Relaxed structures: amorphous SiO2/HfO2 with an oxide layer of 50% Eu and 50% Gd

Each slab has the added oxide between SiO2 below and HfO2 above. Learned potentials melted, quenched and relaxed it. DFT then relaxed only its middle, for up to 12 steps.

A slab (Eu4Gd4Hf24O108Si24), relaxed in r2SCAN:
164
Lattice="10.5 0 0 0 10.5 0 0 0 30" pbc="T T F"
O 8.34 2.939 5.431
O 9.342 5.638 5.67
O 2.795 9.296 5.861
O 4.373 0.968 6.019
O 0.444 3.66 6.029
O 0.24 7.899 5.995
Si 9.357 4.074 6.117
O 2.63 5.498 6.136
O 7.881 7.636 6.392
O 5.598 9.187 6.441
Si 9.432 7.019 6.538
O 2.979 3.093 6.636
O 5.832 3.13 6.559
Si 4.148 9.952 6.567
O 5.072 6.774 6.729
Si 1.552 8.604 6.734
Si 7.42 2.819 6.839
Si 1.805 4.212 6.761
Si 4.413 2.364 6.867
Si 6.339 7.835 7.006
Si 3.541 6.37 7.184
O 8.438 3.956 7.515
O 2.469 7.542 7.599
O 0.802 9.751 7.598
O 7.462 1.465 7.773
O 9.897 6.681 8.078
O 1.189 4.68 8.218
O 3.784 10.035 8.159
O 4.423 2.023 8.456
O 3.766 5.393 8.459
O 6.7 7.83 8.583
Si 0.62 0.262 8.837
O 9.77 1.144 8.823
O 1.883 1.278 8.837
Si 3.447 0.871 9.021
Si 0.252 5.694 9.079
Si 8.202 1.289 9.227
Si 4.536 5.576 9.854
O 1.309 6.554 9.944
O 9.683 5.014 10.062
O 7.705 10.498 10.089
O 5.876 4.903 10.175
O 0.671 9.96 10.208
O 7.713 2.31 10.392
O 3.716 0.381 10.523
Eu 7.464 8.171 10.65
O 3.737 6.519 10.874
O 9.555 8.194 11.228
Eu 8.011 4.459 11.288
Si 2.133 6.807 11.273
Si 7.1 0.899 11.447
Si 0.347 9.093 11.525
O 6.062 9.841 11.646
O 5.605 1.667 11.73
Si 4.697 0.246 11.775
O 1.806 8.29 11.806
O 7.074 6.48 12.159
O 2.878 3.391 12.393
O 1.803 5.845 12.517
O 8.049 1.079 12.683
O 0.193 10.045 12.807
O 3.934 0.132 13.146
O 9.083 4.261 13.261
Si 2.221 4.503 13.299
O 6.334 4.269 13.405
Gd 4.617 2.773 13.59
Si 6.633 5.884 13.625
O 0.983 4.056 14.243
O 5.237 6.6 14.19
O 3.396 4.802 14.449
Si 10.419 10.087 14.416
Eu 8.137 2.228 14.531
Si 9.938 4.671 14.591
O 7.726 6.199 14.748
Gd 3.285 9.251 14.733
O 10.116 1.133 14.837
O 9.128 9.159 14.768
O 5.982 1.623 14.998
O 10.287 6.121 15.248
O 1.281 9.6 15.155
Si 4.254 5.923 15.308
O 3.411 1.88 15.428
O 9.478 3.59 15.714
O 3.258 7.125 15.785
Hf 8.699 7.586 15.837
Si 4.798 1.231 16.09
Gd 1.046 2.42 16.093
O 4.616 10.095 16.239
O 4.916 5.11 16.531
Gd 1.395 6.434 17.046
O 7.211 8.007 16.994
O 10.194 7.847 17.219
O 5.202 1.992 17.436
O 0.707 4.449 17.636
O 0.602 1.206 17.688
Eu 5.456 8.545 18.145
Hf 4.81 4.548 18.484
O 3.296 5.961 18.664
O 6.361 10.401 18.799
O 3.504 3.001 19.002
O 8.867 9.902 19.013
O 3.762 10.171 19.036
O 8.798 6.302 19.053
O 9.249 2.829 19.219
Hf 9.883 8.144 19.164
Hf 10.226 0.888 19.327
Hf 5.024 1.331 19.345
Hf 10.085 4.694 19.252
O 5.98 5.898 19.321
O 0.848 6.702 19.367
O 6.138 3.25 19.483
O 0.816 9.474 19.669
O 6.383 8.258 20.304
O 1.246 1.328 20.528
O 1.076 4.461 20.545
Hf 2.489 6.249 20.48
Hf 7.416 6.511 20.52
Hf 2.519 10.015 20.526
Hf 7.435 9.963 20.496
Hf 7.691 2.768 20.603
Hf 2.422 2.951 20.637
O 6.38 1.171 20.905
O 8.54 4.652 21.01
O 3.203 8.1 20.973
O 8.842 8.113 21.008
O 8.886 1.075 21.057
O 3.691 1.247 21.08
O 3.634 4.666 21.091
O 2.372 2.899 22.694
O 7.624 2.899 22.684
O 2.374 6.398 22.695
O 7.625 6.398 22.684
O 2.372 9.901 22.695
O 7.623 9.9 22.685
O 4.898 2.894 22.89
O 10.151 2.896 22.885
O 4.899 6.394 22.888
O 10.152 6.396 22.883
O 4.898 9.895 22.89
O 10.15 9.894 22.886
Hf 3.785 1.145 23.182
Hf 9.037 1.145 23.17
Hf 3.785 4.644 23.181
Hf 9.037 4.645 23.169
Hf 3.787 8.144 23.18
Hf 9.038 8.144 23.169
Hf 1.12 2.894 24.277
Hf 6.374 2.894 24.271
Hf 1.12 6.394 24.277
Hf 6.374 6.393 24.27
Hf 1.12 9.894 24.277
Hf 6.374 9.893 24.272
O 7.667 1.147 24.642
O 7.667 4.646 24.64
O 7.666 8.146 24.639
O 2.415 1.148 24.654
O 5.228 1.144 24.703
O 10.474 1.145 24.697
O 2.414 4.645 24.653
O 5.227 4.644 24.702
O 10.473 4.646 24.699
O 2.415 8.147 24.651
O 5.227 8.143 24.702
O 10.473 8.143 24.699

A slab (Eu4Gd4Hf24O108Si24), relaxed in r2SCAN:
164
Lattice="10.5 0 0 0 10.5 0 0 0 29" pbc="T T F"
O 6.88 1.986 5.078
O 9.453 3.037 5.068
O 0.9 5.006 5.171
O 8.8 5.603 5.292
O 7.811 8.13 5.313
O 8.746 0.333 5.451
O 3.539 5.602 5.469
O 6.226 5.941 5.571
O 4.389 0.881 5.73
Si 8.409 1.913 5.654
Si 9.922 4.499 5.688
O 1.839 7.519 5.682
O 4.967 3.49 5.777
Si 2.026 5.938 5.935
Si 7.684 6.596 5.914
Si 5.539 1.998 6.001
O 10.185 8.838 6
O 2.057 10.131 5.982
Si 4.941 5.082 6.088
Si 8.664 9.329 6.061
Si 1.22 8.806 6.425
Si 3.386 0.126 6.772
O 8.416 2.32 7.225
O 10.035 4.465 7.317
O 5.978 1.661 7.547
O 1.813 5.718 7.536
O 7.998 6.759 7.529
O 3.985 9.291 7.458
O 8.048 9.364 7.581
O 4.933 5.23 7.691
O 3.024 1.074 8.015
O 1.264 8.725 8.046
O 1.68 3.224 8.114
Si 0.859 4.606 8.231
O 5.887 7.891 8.24
Si 7.259 2.281 8.34
Si 7.469 8.053 8.381
Si 4.512 8.521 8.759
Si 2.789 2.376 8.908
O 6.753 3.684 8.965
Si 5.265 4.353 9.005
O 4.151 3.197 9.158
O 7.838 1.23 9.483
O 3.667 7.397 9.537
Si 0.806 9.118 9.578
O 0.29 5.077 9.665
O 10.049 10.203 9.708
O 8.061 7.736 9.797
O 4.731 9.675 9.927
O 2.151 2.012 10.342
O 5.171 5.327 10.293
O 0.631 7.657 10.294
O 1.949 9.867 10.439
Si 8.77 0.362 10.516
O 2.53 5.536 10.666
Si 0.967 6.128 10.686
Si 3.981 6.341 10.727
Si 2.286 0.704 11.301
Si 7.586 8.076 11.299
O 6.004 8.274 11.445
O 8.237 9.575 11.381
Si 5.016 9.706 11.575
O 3.816 0.596 11.802
O 8.73 1.302 11.899
O 6.157 0.28 12.146
O 0.633 5.849 12.235
O 4.063 6.594 12.311
O 8.193 6.98 12.252
O 1.29 0.99 12.546
Si 7.55 0.693 12.897
O 4.36 9.171 13.038
Eu 2.599 4.83 13.071
Eu 9.432 6.03 13.64
O 6.866 1.889 13.782
O 3.269 2.845 13.92
Eu 4.494 0.891 14.104
O 7.998 10.107 14.059
Hf 4.702 7.555 14.207
Hf 1.348 1.911 14.28
O 0.972 3.964 14.406
O 8.668 4.188 14.438
O 6.678 7.815 14.491
O 3.569 5.851 14.75
O 9.46 7.949 14.796
Si 7.974 8.692 14.869
Hf 7.026 3.422 15.087
O 2.523 0.708 15.293
O 10.177 1.74 15.43
O 4.001 8.649 15.598
O 6.088 5.061 15.69
O 5.245 2.356 15.86
Gd 3.839 4.187 16.17
Gd 10.225 3.907 16.261
O 8.02 8.868 16.495
O 9.27 5.895 16.683
O 7.835 3.035 16.847
Gd 2.569 9.693 16.925
O 0.086 9.838 16.869
Hf 9.926 7.84 16.964
Hf 9.361 0.939 17.113
O 1.824 4.038 17.309
O 7.341 0.528 17.463
Gd 7.173 5.556 17.594
Hf 5.938 1.877 17.746
O 1.329 7.529 17.698
O 4.599 0.436 17.84
O 5.371 3.978 17.97
O 10.278 2.435 18.1
O 6.183 7.456 18.096
Hf 7.464 9.138 18.505
O 8.895 7.797 18.63
O 1.951 0.268 18.749
O 9.067 10.454 19.02
Hf 1.325 3.497 19.181
O 3.552 8.475 19.43
O 3.171 2.861 19.508
O 3.682 5.849 19.521
Hf 1.957 7.152 19.531
Hf 0.324 0.107 19.842
O 5.752 2.116 19.835
Hf 5.15 7.304 19.795
Eu 3.853 0.487 19.887
Hf 4.753 4.02 19.867
O 1.142 5.332 20.085
O 6.215 5.495 20.196
O 6.327 8.989 20.219
O 1.029 8.801 20.344
O 0.91 1.928 20.41
O 4.988 0.203 21.934
O 10.237 0.2 21.93
O 4.987 3.7 21.934
O 10.236 3.696 21.926
O 4.987 7.2 21.933
O 10.235 7.199 21.926
O 2.268 0.199 22.125
O 7.517 0.205 22.128
O 2.267 3.702 22.121
O 7.516 3.703 22.128
O 2.266 7.2 22.126
O 7.516 7.204 22.133
Hf 1.152 1.95 22.407
Hf 6.401 1.953 22.417
Hf 1.154 5.449 22.408
Hf 6.404 5.453 22.418
Hf 1.154 8.95 22.409
Hf 6.405 8.954 22.416
Hf 3.74 0.2 23.517
Hf 8.991 0.202 23.517
Hf 3.738 3.7 23.517
Hf 8.992 3.7 23.515
Hf 3.74 7.199 23.518
Hf 8.994 7.2 23.517
O 2.595 1.953 23.933
O 5.037 1.95 23.893
O 7.846 1.954 23.942
O 10.289 1.951 23.886
O 2.595 5.45 23.938
O 10.29 5.448 23.883
O 5.038 5.452 23.892
O 7.848 5.451 23.944
O 5.038 8.95 23.889
O 10.29 8.945 23.885
O 2.595 8.951 23.939
O 7.848 8.956 23.943

A slab (Eu4Gd4Hf24O108Si24), relaxed in r2SCAN:
164
Lattice="10.5 0 0 0 10.5 0 0 0 30" pbc="T T F"
O 8.882 0.385 5.447
O 0.942 1.291 5.541
O 3.593 0.827 5.675
O 0.524 9.231 5.67
O 6.196 0.616 5.76
O 0.556 6.672 5.902
Si 10.387 0.167 6.027
O 7.774 2.646 6.24
O 2.601 3.229 6.183
Si 7.65 1.052 6.293
Si 2.325 1.642 6.284
O 9.667 4.363 6.399
O 2.803 8.039 6.407
Si 1.197 8.036 6.523
O 5.389 7.23 6.59
Si 4.857 0.524 6.658
O 7.023 5.058 6.663
Si 8.195 3.984 7.02
O 4.294 5.002 6.994
Si 0.125 5.529 6.968
Si 5.708 5.776 7.251
Si 4.173 8.086 7.267
Si 2.924 4.26 7.398
O 4.696 9.592 7.359
O 10.269 0.291 7.638
O 1.544 5.079 7.628
O 7.701 0.554 7.845
O 2.305 1.253 7.887
O 4.858 1.587 7.916
O 9.619 6.216 8.062
O 0.794 8.129 8.12
O 8.791 8.791 8.542
Si 8.999 10.402 8.548
O 8.339 3.732 8.616
Si 3.509 1.893 8.793
O 3.242 3.494 8.803
O 5.988 5.991 8.839
O 3.883 7.493 8.761
Si 9.894 7.629 8.799
Si 5.054 6.962 9.75
O 9.256 0.216 10.133
Si 8.439 4.187 10.175
O 5.982 8.186 10.209
O 10.178 7.247 10.348
O 3.645 1.498 10.379
O 6.456 0.368 10.513
O 10.001 4.558 10.55
O 7.921 2.781 10.794
O 7.543 5.348 10.806
O 4.33 6.3 11.026
Si 6.307 9.388 11.235
Si 0.054 5.931 11.281
Si 7.051 1.615 11.392
O 1.685 5.791 11.414
O 3.567 3.893 11.479
Si 4.051 2.387 11.668
O 7.877 8.959 11.681
Si 9.008 10.207 11.694
Si 3.202 5.436 11.799
O 5.679 2.349 12.009
O 8.086 0.896 12.429
O 5.247 9.435 12.401
O 10.307 9.91 12.529
Gd 7.691 6.476 12.592
O 9.808 6.181 12.688
O 3.532 2.022 13.172
O 3.491 5.642 13.378
O 6.99 4.78 14.054
O 6.705 7.768 14.246
Eu 5.513 2.975 14.416
O 2.809 10.299 14.398
Si 2.824 1.399 14.528
Eu 4.934 9.349 14.55
O 6.195 0.84 14.639
Eu 0.415 10.066 14.617
O 1.329 1.879 14.776
Si 3.547 5.876 14.977
O 8.775 9.327 15.074
O 3.841 7.426 15.355
Si 7.647 8.23 15.457
O 9.565 1.185 15.719
O 4.54 4.759 15.668
O 2.16 5.429 15.746
O 1.205 8.222 15.686
O 3.765 1.904 15.771
O 9.534 4.523 15.758
Hf 7.732 0.593 15.854
Hf 7.681 4.892 15.884
O 7.029 2.874 16.126
O 8.293 6.897 16.134
O 6.731 9.272 16.353
Gd 0.188 2.851 16.468
Gd 0.128 6.421 16.488
O 4.104 9.684 16.968
Hf 2.687 8.206 17.059
Hf 3.055 4.602 17.538
Hf 3.203 0.935 17.704
O 2.055 2.603 17.803
O 1.758 10.03 17.798
O 7.556 0.915 17.862
O 7.273 4.728 17.925
O 1.082 4.853 17.923
O 3.795 6.446 17.91
Hf 6.385 2.743 18.094
O 1.211 7.399 18.121
O 5.027 1.345 18.328
O 4.875 4.055 18.318
O 6.469 7.623 18.387
Eu 5.832 9.708 18.472
O 9.707 2.739 18.687
O 9.595 6.083 18.806
Hf 5.618 5.965 18.852
O 9.744 9.783 18.882
Gd 8.661 7.952 19.529
Hf 8.865 0.922 19.601
Hf 8.771 4.453 19.639
O 2.814 1.004 19.743
Hf 1.11 6.17 19.743
O 2.928 8.334 19.721
Hf 1.246 2.818 19.792
O 2.712 4.511 19.761
Hf 1.205 9.621 19.761
O 7.3 2.77 19.874
O 7.265 5.93 20.106
O 7.375 9.898 20.068
O 0.313 1.055 20.286
O 0.159 4.426 20.459
O 0.301 7.916 20.464
O 4.799 6.237 20.795
O 4.808 9.791 20.976
O 4.731 2.765 21.136
Hf 3.752 1.011 21.639
O 8.238 1.117 21.585
O 8.214 4.357 21.617
Hf 3.707 4.482 21.646
O 8.089 7.952 21.648
Hf 3.672 8.073 21.575
O 2.264 2.78 21.666
O 2.33 6.279 21.657
O 2.29 9.776 21.706
Hf 6.667 2.76 21.967
Hf 6.666 6.263 21.967
Hf 6.666 9.761 21.97
O 5.776 1.011 22.592
O 10.252 2.751 22.624
O 5.778 4.511 22.585
O 10.251 6.256 22.626
O 5.776 8.011 22.594
O 10.25 9.755 22.635
Hf 9.188 1.009 23.34
Hf 9.19 4.509 23.327
Hf 9.188 8.009 23.336
O 2.829 1.007 23.513
O 2.831 4.511 23.512
O 2.833 8.009 23.523
Hf 1.502 2.756 23.56
Hf 1.503 6.257 23.562
Hf 1.503 9.755 23.566
O 7.974 2.759 23.686
O 7.972 6.253 23.682
O 7.972 9.755 23.693
O 0.463 1.009 24.409
O 0.463 4.504 24.4
O 0.462 8.003 24.407

A slab (Eu4Gd4Hf24O108Si24), relaxed in r2SCAN:
164
Lattice="10.5 0 0 0 10.5 0 0 0 29" pbc="T T F"
O 8.595 2.858 5.205
O 0.786 3.398 5.381
O 10.207 0.818 5.469
O 5.875 2.416 5.526
O 2.65 5.409 5.543
O 3.262 2.797 5.68
O 1.741 9.798 5.745
Si 10.053 2.413 5.807
O 3.583 8.041 5.753
O 4.184 0.282 5.965
Si 7.246 3.088 6.106
Si 2.167 3.931 6.084
Si 4.482 1.883 6.21
O 9.866 8.601 6.163
O 5.073 6.066 6.317
Si 3.209 9.513 6.341
Si 0.245 10.005 6.279
O 7.181 4.684 6.389
Si 3.532 6.531 6.357
O 7.477 7.368 6.355
Si 6.567 6.095 6.892
Si 8.673 8.107 7.187
O 10.048 2.59 7.417
O 7.49 2.323 7.515
O 2.063 4.099 7.719
O 4.572 2.184 7.8
O 2.935 6.519 7.878
O 3.147 9.309 7.943
O 0.291 10.341 7.869
O 8.343 9.506 7.982
Si 8.811 2.454 8.437
O 6.499 6.269 8.513
O 8.938 7.068 8.456
Si 2.335 5.307 8.79
Si 9.527 10.202 8.879
O 8.717 3.859 9.159
Si 4.574 1.778 9.339
O 9.004 1.164 9.369
Si 7.696 6.721 9.516
Si 3.507 9.575 9.497
O 3.454 0.676 9.674
O 6.073 1.348 9.723
O 0.999 5.424 9.757
O 5.054 9.139 9.807
O 3.521 5.256 9.893
O 4.284 2.958 10.332
O 10.17 9.608 10.26
O 7.328 7.988 10.466
O 2.335 8.971 10.474
Si 8.526 4.019 10.732
O 8.08 5.624 10.707
Si 6.202 9.097 10.997
Si 3.596 4.159 11.078
Si 6.633 1.481 11.242
O 7.627 2.809 11.281
Si 0.831 4.826 11.309
Si 1.002 9.448 11.305
O 7.287 10.416 11.293
O 2.069 3.798 11.525
O 9.949 3.95 11.455
O 1.198 0.278 12.227
O 4.442 4.601 12.336
O 5.435 8.833 12.335
O 5.636 1.62 12.441
O 0.318 8.436 12.381
O 0.688 5.908 12.468
Eu 8.961 6.886 12.771
Eu 9.332 10.484 12.892
O 6.753 6.514 13.164
O 8.204 8.806 13.773
O 8.309 1.584 13.936
Si 4.152 4.39 13.942
Gd 2.836 0.726 14.216
Eu 1.698 7.155 14.192
O 3.731 2.856 14.284
O 3.345 5.681 14.404
Gd 5.974 8.594 14.41
O 5.737 4.335 14.515
Si 6.773 5.613 14.487
Gd 6.008 1.919 14.56
O 8.292 5.043 14.593
O 4.83 0.061 14.724
O 9.923 7.089 14.755
O 10.029 10.392 15.164
O 2.124 9.18 15.293
Hf 9.245 1.765 15.71
O 6.388 6.66 15.661
O 10.318 3.414 15.761
Hf 9.074 8.626 15.824
Hf 9.624 5.368 16.124
O 1.189 6.208 16.132
O 2.061 1.273 16.201
O 7.272 9.48 16.166
O 7.433 2.174 16.34
Hf 1.42 10.034 16.944
O 8.825 7.002 17.113
O 10.31 8.917 17.426
O 10.298 1.209 17.528
O 8.263 4.489 17.515
Gd 1.329 2.938 17.596
Si 1.664 6.013 17.661
O 5.034 8.291 17.678
O 5.248 1.2 17.757
O 2.804 4.884 17.846
O 5.569 4.386 17.92
O 0.313 5.013 17.94
Eu 6.619 6.47 17.943
Hf 6.372 9.895 17.93
Hf 6.806 2.781 18.17
O 2.2 7.359 18.368
O 2.754 10.074 18.546
O 7.653 0.799 18.598
O 7.547 8.623 18.832
O 2.903 2.693 19.119
Hf 9.379 8.004 19.249
Hf 3.838 8.198 19.221
Hf 4.001 1.077 19.307
Hf 4.146 4.395 19.279
Hf 9.405 1.208 19.389
Hf 9.269 4.73 19.365
O 8.146 2.991 19.596
O 8.056 6.25 19.619
O 0.139 2.855 19.717
O 4.801 6.381 19.66
O 5.34 2.753 19.84
O 5.121 9.841 19.786
O 10.223 9.863 19.844
O 0.054 6.432 19.875
O 4.055 1.101 21.444
O 9.306 1.107 21.438
O 4.051 4.605 21.442
O 9.3 4.606 21.439
O 4.054 8.105 21.445
O 9.303 8.098 21.442
O 1.331 1.1 21.64
O 6.583 1.101 21.631
O 1.329 4.601 21.644
O 6.579 4.601 21.632
O 1.331 8.095 21.643
O 6.58 8.102 21.633
Hf 0.216 2.85 21.926
Hf 5.465 2.85 21.923
Hf 0.214 6.348 21.932
Hf 5.464 6.351 21.922
Hf 0.218 9.848 21.925
Hf 5.464 9.851 21.926
Hf 2.802 1.098 23.029
Hf 8.052 1.101 23.021
Hf 2.803 4.599 23.03
Hf 8.049 4.6 23.023
Hf 2.802 8.097 23.032
Hf 8.05 8.1 23.024
O 4.095 2.85 23.395
O 6.902 2.851 23.449
O 9.343 2.853 23.394
O 9.344 6.35 23.403
O 4.098 6.351 23.398
O 6.903 6.351 23.447
O 4.096 9.853 23.401
O 6.903 9.851 23.45
O 9.344 9.854 23.392
O 1.654 2.849 23.456
O 1.655 6.348 23.462
O 1.653 9.847 23.455

A slab (Eu4Gd4Hf24O108Si24), relaxed in r2SCAN:
164
Lattice="10.5 0 0 0 10.5 0 0 0 29" pbc="T T F"
O 2.804 2.815 5.282
O 8.186 3.61 5.263
O 5.684 2.677 5.429
O 4.209 0.537 5.493
O 9.304 6.249 5.519
O 7.726 0.898 5.647
O 0.268 4.088 5.603
O 0.856 7.983 5.704
Si 4.201 2.12 5.855
Si 7.235 2.443 5.938
Si 9.264 4.665 5.936
O 8.827 8.846 5.946
O 6.186 9.282 5.925
O 3.549 8.567 6.013
Si 1.425 3.113 6.173
Si 9.853 7.605 6.256
Si 4.667 9.713 6.313
Si 7.643 9.903 6.338
O 0.707 1.694 6.567
Si 2.077 8.446 6.688
O 1.689 9.894 7.293
O 4.124 2.274 7.46
O 8.797 4.752 7.491
O 7.365 2.613 7.56
O 1.978 3.761 7.559
Si 0.971 0.713 7.85
O 2.145 7.383 7.921
O 10.065 7.369 7.882
O 4.688 10.034 7.902
O 7.71 10.076 7.949
Si 2.926 2.761 8.428
Si 7.881 3.848 8.477
O 10.11 0.345 8.613
O 1.993 1.491 8.857
Si 0.854 7.152 8.885
O 6.424 4.486 8.995
Si 8.716 10.214 9.205
O 3.777 3.721 9.5
O 0.895 5.669 9.546
Si 4.524 9.963 9.478
O 8.684 3.341 9.761
Si 5.044 4.716 9.856
O 4.726 6.34 9.857
O 2.999 9.852 9.93
O 8.982 8.813 9.97
O 5.157 0.806 10.105
O 1.055 8.165 10.112
O 7.848 0.595 10.233
O 5.368 8.802 10.229
O 7.233 6.93 10.433
Si 5.691 7.311 10.757
Si 6.498 0.996 11.002
Si 8.578 7.647 11.004
Si 1.922 9.24 10.976
Si 0.423 5.456 11.081
O 9.681 6.498 11.242
O 6.513 2.57 11.257
Si 9 3.269 11.358
O 0.004 3.913 11.369
O 5.337 4.705 11.483
O 0.891 10.193 11.727
O 9.073 1.924 12.214
O 8.006 4.303 12.224
O 1.544 5.701 12.206
O 2.825 8.572 12.186
Si 6.436 3.827 12.255
O 6.286 0.313 12.447
O 5.694 7.533 12.431
O 8.24 8.275 12.47
Gd 4.5 9.656 13.161
Si 7.072 7.655 13.485
Gd 0.395 1.928 13.618
Eu 0.97 9.066 13.73
O 6.007 3.594 13.774
Si 1.441 5.332 13.806
O 2.556 0.356 13.886
Eu 7.919 0.637 14.168
O 0.16 4.422 14.17
O 7.533 6.308 14.159
O 9.942 10.46 14.157
O 2.794 4.499 14.252
O 1.377 6.8 14.513
O 6.677 8.901 14.458
O 9.083 2.366 14.945
Eu 8.468 4.425 15.028
Hf 4.517 3.992 15.103
O 4.169 9.338 15.289
O 4.405 1.979 15.524
O 4.846 5.901 15.464
O 1.355 1.946 15.672
Eu 3.201 7.365 15.714
Hf 2.926 0.572 15.845
O 1.595 9.383 16.056
O 6.905 0.713 16.267
O 6.63 3.75 16.422
Gd 6.066 9.131 16.747
Hf 5.812 2.037 17.187
O 7.288 7.319 17.228
Hf 0.371 2.155 17.336
O 4.254 3.871 17.288
O 9.614 4.049 17.355
O 4.527 0.329 17.486
O 9.858 0.301 17.511
Gd 5.821 5.699 17.526
O 1.873 7.089 17.491
O 4.494 7.565 17.553
O 9.932 7.358 17.692
Hf 0.594 9.054 17.771
O 1.944 0.949 17.929
O 1.56 3.683 18.044
Hf 0.624 5.557 18.109
O 7.298 2.131 18.724
O 7.348 9.36 18.764
Hf 8.325 7.479 18.904
Hf 3.416 0.24 19.136
Hf 8.559 0.387 19.07
Hf 8.473 3.846 19.084
Hf 3.304 3.974 19.07
O 7.416 5.518 19.098
Hf 3.257 7.397 19.111
O 2.052 9.103 19.103
O 4.299 2.154 19.5
O 9.833 2.18 19.471
O 4.556 5.595 19.486
O 2.073 5.656 19.47
O 9.783 9.175 19.542
O 9.855 5.508 19.594
O 4.501 9.099 19.642
O 3.371 0.385 21.189
O 8.622 0.378 21.189
O 3.368 3.873 21.186
O 8.619 3.881 21.189
O 3.373 7.379 21.184
O 8.621 7.378 21.19
O 0.648 0.378 21.387
O 5.901 0.379 21.38
O 0.646 3.879 21.385
O 5.897 3.877 21.383
O 0.649 7.377 21.379
O 5.899 7.379 21.386
Hf 4.782 2.127 21.673
Hf 10.034 2.128 21.673
Hf 4.786 5.628 21.669
Hf 10.033 5.628 21.673
Hf 4.787 9.13 21.671
Hf 10.035 9.127 21.673
Hf 2.121 0.378 22.774
Hf 7.37 0.378 22.773
Hf 2.12 3.877 22.772
Hf 7.367 3.877 22.773
Hf 2.121 7.376 22.768
Hf 7.371 7.377 22.776
O 3.413 2.129 23.148
O 8.662 2.13 23.144
O 3.415 5.627 23.139
O 8.664 5.63 23.148
O 3.415 9.13 23.14
O 8.665 9.128 23.146
O 0.972 2.129 23.2
O 6.221 2.127 23.199
O 0.974 5.631 23.198
O 6.223 5.628 23.197
O 0.974 9.125 23.199
O 6.224 9.132 23.201

A slab (Eu4Gd4Hf24O108Si24), relaxed in r2SCAN:
164
Lattice="10.5 0 0 0 10.5 0 0 0 29" pbc="T T F"
O 7.322 1.73 5.095
O 6.641 9.567 5.174
O 9.236 10.458 5.203
O 0.609 8.67 5.319
O 7.77 4.581 5.412
O 7.495 7.1 5.36
Si 7.697 0.242 5.647
O 1.306 0.767 5.563
O 10.034 6.24 5.626
O 2.22 6.694 5.82
O 4.83 7.526 5.762
Si 6.352 8.117 5.906
Si 0.179 10.134 5.858
O 3.028 2.708 6.033
Si 7.357 3.101 6.001
Si 8.454 5.959 6.003
O 4.219 4.967 6.122
Si 0.727 7.261 6.12
Si 3.73 6.478 6.387
O 5.844 3.1 6.618
Si 1.938 1.7 6.735
Si 4.263 3.494 6.789
O 8.655 2.882 6.93
O 7.672 0.173 7.281
O 0.671 2.4 7.536
O 6.643 8.289 7.489
O 0.143 10.117 7.488
O 8.443 6.073 7.636
O 0.541 7.594 7.721
O 2.887 0.908 7.822
O 3.634 6.554 7.984
Si 9.725 2.888 8.117
Si 7.491 9.409 8.29
O 3.903 3.24 8.382
Si 0.024 8.908 8.569
O 10.012 4.357 8.752
O 8.908 8.84 8.834
Si 3.276 1.888 9.095
Si 8.793 5.381 9.055
O 1.799 5.558 9.479
Si 3.237 6.306 9.478
O 6.588 9.966 9.528
O 9.773 2.121 9.583
O 7.655 4.524 9.813
O 4.389 1.04 9.876
O 6.802 2.07 9.883
O 1.999 2.302 10.005
O 4.41 5.393 10.044
O 0.802 8.947 10.002
O 9.626 6.274 10.134
Si 5.93 0.75 10.276
O 3.068 7.671 10.335
Si 0.584 5.572 10.51
Si 0.509 2.473 10.693
Si 7.219 3.306 10.846
Si 1.756 8.198 11.127
O 0.393 4.119 11.214
Si 5.004 5.266 11.517
O 5.868 3.874 11.597
O 0.972 6.777 11.645
O 5.999 6.546 11.737
O 5.931 0.598 11.868
O 0.303 1.567 11.952
O 8.087 2.851 12.116
O 2.192 9.069 12.393
O 3.912 5.126 12.647
O 8.066 7.799 12.998
Si 6.882 6.698 13.089
O 7.757 5.325 13.276
Si 5.767 0.24 13.444
Gd 9.871 6.016 13.367
Eu 9.292 1.473 13.517
O 4.63 9.572 13.539
Si 3.055 9.226 13.822
O 7.296 10.344 13.87
Eu 6.579 3.519 14.045
O 5.343 1.532 14.338
O 5.919 6.856 14.387
O 2.91 7.801 14.602
O 0.899 5.253 14.681
Gd 3.817 5.65 14.687
O 10.076 7.636 14.698
Hf 8.482 8.881 14.68
O 2.424 10.457 14.669
O 9.892 10.281 14.906
O 0.328 2.226 15.023
O 3.176 3.45 15.063
O 8.029 2.446 15.172
O 5.621 4.699 15.713
Hf 1.39 3.693 15.823
Hf 0.978 0.489 15.966
Gd 1.206 7.268 16.083
O 8.377 5.359 16.188
O 7.483 8.219 16.152
Eu 4.266 2.021 16.364
Hf 6.709 6.398 16.363
O 2.544 5.436 16.697
O 2.076 1.983 17.02
O 1.7 9.312 16.98
Gd 8.601 2.167 17.225
O 10.45 3.709 17.531
O 10.077 0.493 17.556
O 5.104 6.921 17.715
O 4.572 10.441 17.706
O 10.464 6.713 17.822
O 4.474 3.626 18.044
Hf 9.08 5.246 18.063
O 6.708 1.54 18.271
Hf 3.69 5.529 18.329
O 7.511 6.442 18.405
Hf 3.085 9.375 18.418
O 7.755 3.79 18.656
O 2.584 7.416 18.673
Hf 5.879 0.049 19.309
O 2.008 0.264 19.276
Eu 1.229 3.069 19.323
Hf 5.947 3.334 19.392
O 7.142 9.038 19.362
Hf 0.102 10.424 19.394
O 2.18 5.067 19.544
Hf 6.171 7.342 19.483
Hf 0.888 6.749 19.573
O 5.118 5.292 19.911
O 4.6 8.82 19.881
O 4.883 1.716 20.043
O 9.999 1.716 19.98
O 10.047 5.222 19.951
O 10.314 8.549 19.953
O 0.779 3.452 21.603
O 6.028 3.457 21.596
O 0.781 6.957 21.602
O 6.029 6.953 21.594
O 0.781 10.454 21.606
O 6.03 10.454 21.596
O 3.498 3.454 21.788
O 8.753 3.456 21.796
O 3.503 6.955 21.796
O 8.752 6.958 21.79
O 3.502 10.457 21.789
O 8.755 10.454 21.796
Hf 4.618 1.706 22.075
Hf 9.87 1.706 22.088
Hf 4.616 5.204 22.077
Hf 9.866 5.208 22.081
Hf 4.619 8.707 22.075
Hf 9.871 8.705 22.087
Hf 2.032 3.453 23.186
Hf 7.279 3.454 23.182
Hf 2.032 6.955 23.186
Hf 7.279 6.954 23.181
Hf 2.037 10.454 23.187
Hf 7.282 10.453 23.182
O 5.986 1.707 23.549
O 5.987 8.706 23.55
O 0.738 1.706 23.563
O 3.182 1.705 23.605
O 8.427 1.705 23.608
O 0.735 5.209 23.554
O 3.177 5.201 23.606
O 5.982 5.205 23.553
O 8.425 5.207 23.605
O 0.74 8.704 23.561
O 3.183 8.708 23.605
O 8.428 8.703 23.609
